Relaxed structures: P-4m2 HgCdTe2(100) [zincblende (110)] on P3121 BeF2(10-11)

2 cells of HgCdTe2(100) on 2 of BeF2(10-11), with [010] along [1-210]; the film is strained by +0.1% and −1.2% in the plane and +0.8% along its normal. The learned potential PET-MAD placed the film on the substrate, for up to three pairs of terminations. DFT then relaxed up to 6 Å on each side of the interface, with the rest of the substrate held and the rest of the film rigid, and the same atoms of each slab alone.

The interface (36 Be, 10 Cd, 72 F, 10 Hg and 20 Te atoms), relaxed in r2SCAN+rVV10:
148
Lattice="4.6128 0 0 0 12.946 0 0 0 56" pbc="T T F"
F 1.214 1.566 7.498
F 3.52 8.039 7.498
F 4.049 3.282 8.266
F 1.743 9.755 8.266
Be 0.357 2.03 8.549
F 2.042 4.867 8.546
Be 2.663 8.503 8.549
F 4.348 11.34 8.546
Be 1.129 6.015 8.819
Be 3.436 12.488 8.819
F 4.317 5.681 8.994
F 2.011 12.154 8.994
F 3.897 0.902 9.051
Be 3.434 4.388 9.074
F 1.59 7.375 9.051
Be 1.127 10.861 9.074
F 1.096 2.358 9.923
F 3.402 8.831 9.923
F 3.333 4.051 10.582
F 1.026 10.524 10.582
Be 1.071 1.998 11.404
F 1.613 5.654 11.432
Be 3.378 8.471 11.404
F 3.92 12.127 11.432
F 1.964 0.749 11.68
F 4.27 7.222 11.68
Be 2.484 4.405 11.818
Be 0.178 10.878 11.818
F 4.269 1.658 11.921
F 1.962 8.131 11.921
Be 3.38 0.438 12.197
F 1.569 3.231 12.202
Be 1.074 6.911 12.197
F 3.876 9.704 12.202
F 3.389 4.709 13.027
F 1.082 11.182 13.027
F 3.389 0.124 13.711
F 1.082 6.597 13.711
F 1.605 1.631 14.604
Be 3.361 4.422 14.551
F 3.911 8.104 14.604
Be 1.055 10.895 14.551
Be 2.503 0.413 14.941
F 4.232 3.175 14.85
Be 0.197 6.886 14.941
F 1.926 9.648 14.85
F 1.926 4.124 15.032
F 4.232 10.597 15.032
Be 1.055 2.876 15.331
F 3.911 5.668 15.277
Be 3.361 9.349 15.331
F 1.605 12.14 15.277
F 3.389 0.702 16.171
F 1.082 7.175 16.171
F 1.082 2.589 16.854
F 3.389 9.062 16.854
Be 3.361 0.415 17.694
F 3.911 4.096 17.748
Be 1.055 6.888 17.694
F 1.605 10.569 17.748
F 1.926 5.64 17.993
F 4.232 12.113 17.993
Be 0.197 2.878 18.084
Be 2.503 9.351 18.084
F 1.926 0.116 18.175
F 4.232 6.589 18.175
F 3.911 1.66 18.421
F 1.605 8.133 18.421
Be 3.361 5.342 18.474
Be 1.055 11.815 18.474
F 1.082 3.167 19.314
F 3.389 9.64 19.314
F 3.389 5.054 19.998
F 1.082 11.528 19.998
Be 1.094 2.854 20.837
Be 3.368 9.331 20.834
F 1.563 6.538 20.871
F 3.994 0.068 21.104
F 1.982 1.617 21.133
F 4.229 8.082 21.115
Be 2.49 5.351 21.218
F 4.282 2.566 21.344
F 1.933 9.027 21.32
Be 0.271 11.761 21.285
F 1.648 4.096 21.576
Be 1.041 7.786 21.627
F 3.959 10.547 21.579
Be 3.392 1.351 21.726
F 1.299 11.924 22.433
F 3.334 5.716 22.453
F 1.057 7.507 23.14
F 3.34 1.203 23.256
Be 3.336 5.372 23.958
Be 1.161 11.754 23.961
F 4.194 4.077 24.118
F 4.271 11.492 24.224
F 4.018 8.97 24.327
F 1.552 2.553 24.42
F 1.902 5.049 24.467
Be 0.344 7.701 24.522
F 2.003 10.53 24.476
Be 2.514 1.303 24.576
F 1.581 0.066 24.686
Be 0.947 3.892 24.755
F 3.97 6.509 24.751
Be 3.489 10.313 24.773
F 1.339 7.817 25.631
F 3.345 1.396 25.805
Te 0.44 3.913 27.337
Te 4.038 10.324 27.328
Cd 1.714 8.791 27.632
Cd 2.766 2.406 27.743
Te 2.105 0.548 29.714
Hg 0.067 5.423 29.714
Te 2.334 7.033 29.712
Hg 4.36 11.871 29.699
Cd 2.231 2.172 32.005
Te 4.537 3.786 32.009
Cd 2.231 8.645 32.005
Te 4.537 10.259 32.009
Te 2.232 0.58 34.328
Hg 4.54 5.407 34.331
Te 2.232 7.053 34.328
Hg 4.54 11.88 34.331
Cd 2.231 2.172 36.651
Te 4.537 3.786 36.655
Cd 2.231 8.645 36.651
Te 4.537 10.259 36.655
Te 2.232 0.58 38.974
Hg 4.54 5.407 38.977
Te 2.232 7.053 38.974
Hg 4.54 11.88 38.977
Cd 2.231 2.172 41.297
Te 4.537 3.786 41.301
Cd 2.231 8.645 41.297
Te 4.537 10.259 41.301
Te 2.232 0.58 43.62
Hg 4.54 5.407 43.623
Te 2.232 7.053 43.62
Hg 4.54 11.88 43.623
Te 4.533 3.739 45.919
Te 4.533 10.212 45.919
Cd 2.228 2.097 46.02
Cd 2.228 8.57 46.02
Hg 4.54 5.873 47.686
Hg 4.54 12.346 47.686
Te 2.233 0.715 48.485
Te 2.233 7.188 48.485

The slab of P3121 BeF2(10-11) alone (36 Be and 72 F atoms), relaxed in r2SCAN+rVV10:
108
Lattice="4.6128 0 0 0 12.946 0 0 0 32" pbc="T T F"
F 1.214 1.566 6.99
F 3.52 8.039 6.99
F 4.049 3.282 7.758
F 1.743 9.755 7.758
Be 0.357 2.03 8.041
F 2.042 4.867 8.039
Be 2.663 8.503 8.041
F 4.348 11.34 8.039
Be 1.129 6.015 8.312
Be 3.436 12.488 8.312
F 3.897 0.902 8.543
F 4.317 5.681 8.486
F 1.59 7.375 8.543
F 2.011 12.154 8.486
Be 3.434 4.388 8.566
Be 1.127 10.861 8.566
F 1.096 2.358 9.415
F 3.402 8.831 9.415
F 3.333 4.051 10.075
F 1.026 10.524 10.075
Be 1.071 1.998 10.896
F 1.613 5.654 10.925
Be 3.378 8.471 10.896
F 3.92 12.127 10.925
F 1.964 0.749 11.172
F 4.27 7.222 11.172
Be 2.484 4.405 11.31
Be 0.178 10.878 11.31
F 4.269 1.658 11.413
F 1.962 8.131 11.413
Be 3.38 0.438 11.689
F 1.569 3.231 11.694
Be 1.074 6.911 11.689
F 3.876 9.704 11.694
F 3.389 4.709 12.52
F 1.082 11.182 12.52
F 3.389 0.124 13.203
F 1.082 6.597 13.203
Be 3.361 4.422 14.043
Be 1.055 10.895 14.043
F 1.605 1.631 14.097
F 3.911 8.104 14.097
F 4.232 3.175 14.342
F 1.926 9.648 14.342
Be 2.503 0.413 14.433
Be 0.197 6.886 14.433
F 1.926 4.124 14.524
F 4.232 10.597 14.524
Be 1.055 2.876 14.823
F 3.911 5.668 14.77
Be 3.361 9.349 14.823
F 1.605 12.14 14.77
F 3.389 0.702 15.663
F 1.082 7.175 15.663
F 1.082 2.589 16.347
F 3.389 9.062 16.347
Be 3.361 0.415 17.186
F 3.911 4.096 17.24
Be 1.055 6.888 17.186
F 1.605 10.569 17.24
F 1.926 5.64 17.486
F 4.232 12.113 17.486
Be 0.197 2.878 17.576
Be 2.503 9.351 17.576
F 1.926 0.116 17.667
F 4.232 6.589 17.667
F 3.911 1.66 17.913
F 1.605 8.133 17.913
Be 3.361 5.342 17.966
Be 1.055 11.815 17.966
F 1.082 3.167 18.806
F 3.389 9.64 18.806
F 3.389 5.054 19.49
F 1.082 11.528 19.49
F 3.875 0.059 20.298
Be 1.063 2.855 20.323
F 1.569 6.533 20.298
Be 3.37 9.328 20.323
F 1.946 1.627 20.593
F 4.253 8.1 20.594
Be 2.482 5.359 20.7
Be 0.176 11.831 20.7
F 4.253 2.543 20.82
F 1.946 9.016 20.82
Be 3.366 1.286 21.1
F 1.613 4.107 21.085
Be 1.059 7.76 21.101
F 3.919 10.58 21.085
F 3.323 5.725 21.936
F 1.017 12.197 21.936
F 3.399 0.91 22.575
F 1.092 7.385 22.576
F 1.601 2.392 23.444
Be 3.436 5.381 23.445
F 3.908 8.863 23.444
Be 1.13 11.852 23.445
F 4.323 4.086 23.497
F 2.017 10.557 23.497
Be 1.127 3.742 23.709
Be 3.434 10.213 23.709
Be 2.678 1.269 23.954
F 2.04 4.892 23.972
Be 0.373 7.742 23.956
F 4.347 11.363 23.972
F 1.755 0.013 24.246
F 4.061 6.488 24.246
F 3.556 1.767 24.968
F 1.251 8.24 24.97

The strained slab of P-4m2 HgCdTe2(100) [zincblende (110)] alone (10 Cd, 10 Hg and 20 Te atoms), relaxed in r2SCAN+rVV10:
40
Lattice="4.6128 0 0 0 12.946 0 0 0 34.56" pbc="T T F"
Te 4.52 3.964 6.599
Te 4.52 10.437 6.599
Cd 2.212 2.644 7.429
Cd 2.212 9.117 7.429
Hg 4.53 5.313 9.048
Hg 4.53 11.786 9.048
Te 2.22 0.532 9.217
Te 2.22 7.005 9.217
Cd 2.22 2.208 11.481
Te 4.525 3.822 11.484
Cd 2.22 8.681 11.481
Te 4.525 10.295 11.484
Te 2.221 0.616 13.804
Hg 4.528 5.444 13.806
Te 2.221 7.089 13.804
Hg 4.528 11.917 13.806
Cd 2.22 2.208 16.127
Te 4.525 3.822 16.13
Cd 2.22 8.681 16.127
Te 4.525 10.295 16.13
Te 2.221 0.616 18.45
Te 2.221 7.089 18.45
Hg 4.528 5.444 18.452
Hg 4.528 11.917 18.452
Cd 2.22 2.208 20.773
Te 4.525 3.822 20.776
Cd 2.22 8.681 20.773
Te 4.525 10.295 20.776
Te 2.221 0.616 23.096
Hg 4.528 5.444 23.098
Te 2.221 7.089 23.096
Hg 4.528 11.917 23.098
Te 4.522 3.775 25.395
Te 4.522 10.248 25.395
Cd 2.216 2.133 25.496
Cd 2.216 8.606 25.496
Hg 4.529 5.909 27.162
Hg 4.529 12.382 27.162
Te 2.221 0.751 27.961
Te 2.221 7.224 27.961

The interface (36 Be, 10 Cd, 72 F, 10 Hg and 20 Te atoms), relaxed in r2SCAN+rVV10:
148
Lattice="4.6128 0 0 0 12.946 0 0 0 56" pbc="T T F"
F 1.214 1.566 7.475
F 3.52 8.039 7.475
F 4.049 3.282 8.242
F 1.743 9.755 8.242
Be 0.357 2.03 8.525
F 2.042 4.867 8.523
Be 2.663 8.503 8.525
F 4.348 11.34 8.523
Be 1.129 6.015 8.796
Be 3.436 12.488 8.796
F 3.897 0.902 9.027
F 4.317 5.681 8.97
F 1.59 7.375 9.027
F 2.011 12.154 8.97
Be 3.434 4.388 9.051
Be 1.127 10.861 9.051
F 1.096 2.358 9.899
F 3.402 8.831 9.899
F 3.333 4.051 10.559
F 1.026 10.524 10.559
Be 1.071 1.998 11.381
F 1.613 5.654 11.409
Be 3.378 8.471 11.381
F 3.92 12.127 11.409
F 1.964 0.749 11.657
F 4.27 7.222 11.657
Be 2.484 4.405 11.794
Be 0.178 10.878 11.794
F 4.269 1.658 11.898
F 1.962 8.131 11.898
Be 3.38 0.438 12.174
F 1.569 3.231 12.179
Be 1.074 6.911 12.174
F 3.876 9.704 12.179
F 3.389 4.709 13.004
F 1.082 11.182 13.004
F 3.389 0.124 13.688
F 1.082 6.597 13.688
Be 3.361 4.422 14.527
Be 1.055 10.895 14.527
F 1.605 1.631 14.581
F 3.911 8.104 14.581
F 4.232 3.175 14.827
F 1.926 9.648 14.827
Be 2.503 0.413 14.918
Be 0.197 6.886 14.918
F 1.926 4.124 15.008
F 4.232 10.597 15.008
Be 1.055 2.876 15.307
F 3.911 5.668 15.254
Be 3.361 9.349 15.307
F 1.605 12.14 15.254
F 3.389 0.702 16.147
F 1.082 7.175 16.147
F 1.082 2.589 16.831
F 3.389 9.062 16.831
Be 3.361 0.415 17.671
F 3.911 4.096 17.724
Be 1.055 6.888 17.671
F 1.605 10.569 17.724
F 1.926 5.64 17.97
F 4.232 12.113 17.97
Be 0.197 2.878 18.061
Be 2.503 9.351 18.061
F 1.926 0.116 18.151
F 4.232 6.589 18.151
F 3.911 1.66 18.397
F 1.605 8.133 18.397
Be 3.361 5.342 18.451
Be 1.055 11.815 18.451
F 1.082 3.167 19.291
F 3.389 9.64 19.291
F 3.389 5.054 19.974
F 1.082 11.528 19.974
Be 1.088 2.859 20.814
F 1.564 6.545 20.838
Be 3.372 9.337 20.813
F 3.982 0.074 21.046
F 1.975 1.625 21.114
F 4.238 8.093 21.101
Be 2.485 5.357 21.189
F 4.276 2.57 21.321
F 1.941 9.032 21.307
Be 0.264 11.777 21.253
F 1.641 4.104 21.555
Be 1.05 7.788 21.611
F 3.959 10.559 21.56
Be 3.388 1.349 21.695
F 3.331 5.726 22.422
F 1.282 11.967 22.407
F 1.073 7.49 23.118
F 3.351 1.173 23.219
Be 3.356 5.37 23.92
Be 1.17 11.765 23.932
F 4.216 4.065 24.041
F 4.281 11.483 24.203
F 4.016 8.948 24.276
F 1.563 2.513 24.384
F 1.93 5.016 24.447
F 2.001 10.512 24.4
Be 0.372 7.692 24.515
Be 2.567 1.283 24.574
Be 0.97 3.854 24.643
F 1.635 0.034 24.698
F 3.997 6.486 24.724
Be 3.479 10.286 24.666
F 1.335 7.854 25.618
F 3.423 1.432 25.759
Te 0.367 3.982 27.289
Te 4.022 10.402 27.295
Hg 1.665 8.964 27.835
Hg 2.72 2.566 27.882
Cd 0.052 5.465 29.649
Cd 4.371 11.934 29.638
Te 2.098 0.594 29.72
Te 2.324 7.064 29.731
Hg 2.211 2.249 32
Te 4.516 3.895 31.998
Hg 2.211 8.722 32
Te 4.516 10.368 31.998
Te 2.208 0.628 34.324
Cd 4.515 5.487 34.32
Te 2.208 7.101 34.324
Cd 4.515 11.96 34.32
Hg 2.211 2.249 36.646
Te 4.516 3.895 36.644
Hg 2.211 8.722 36.646
Te 4.516 10.368 36.644
Te 2.208 0.628 38.97
Cd 4.515 5.487 38.966
Te 2.208 7.101 38.97
Cd 4.515 11.96 38.966
Hg 2.211 2.249 41.292
Te 4.516 3.895 41.289
Hg 2.211 8.722 41.292
Te 4.516 10.368 41.289
Te 2.208 0.628 43.616
Cd 4.515 5.487 43.612
Te 2.208 7.101 43.616
Cd 4.515 11.96 43.612
Te 4.517 3.812 45.878
Te 4.517 10.285 45.878
Hg 2.214 2.121 46.052
Hg 2.214 8.594 46.052
Cd 4.508 5.923 47.667
Cd 4.508 12.396 47.667
Te 2.203 0.768 48.499
Te 2.203 7.242 48.499

The strained slab of P-4m2 HgCdTe2(100) [zincblende (110)] alone (10 Cd, 10 Hg and 20 Te atoms), relaxed in r2SCAN+rVV10:
40
Lattice="4.6128 0 0 0 12.946 0 0 0 34.56" pbc="T T F"
Te 4.533 4.021 6.615
Te 4.531 10.495 6.615
Hg 2.227 2.739 7.434
Hg 2.225 9.212 7.435
Cd 4.531 5.427 9.046
Cd 4.528 11.9 9.046
Te 2.222 0.592 9.187
Te 2.224 7.065 9.187
Hg 2.225 2.265 11.461
Te 4.53 3.911 11.458
Hg 2.225 8.738 11.461
Te 4.53 10.384 11.458
Te 2.222 0.644 13.785
Cd 4.529 5.503 13.781
Te 2.222 7.117 13.785
Cd 4.529 11.976 13.781
Hg 2.225 2.265 16.107
Te 4.53 3.911 16.104
Hg 2.225 8.738 16.107
Te 4.53 10.384 16.104
Te 2.222 0.644 18.431
Cd 4.529 5.503 18.427
Te 2.222 7.117 18.431
Cd 4.529 11.976 18.427
Hg 2.225 2.265 20.753
Te 4.53 3.911 20.75
Hg 2.225 8.738 20.753
Te 4.53 10.384 20.75
Te 2.222 0.644 23.077
Cd 4.529 5.503 23.073
Te 2.222 7.117 23.077
Cd 4.529 11.976 23.073
Te 4.531 3.828 25.338
Te 4.531 10.301 25.338
Hg 2.228 2.137 25.512
Hg 2.228 8.61 25.512
Cd 4.522 5.939 27.128
Cd 4.522 12.412 27.128
Te 2.217 0.784 27.959
Te 2.217 7.258 27.959
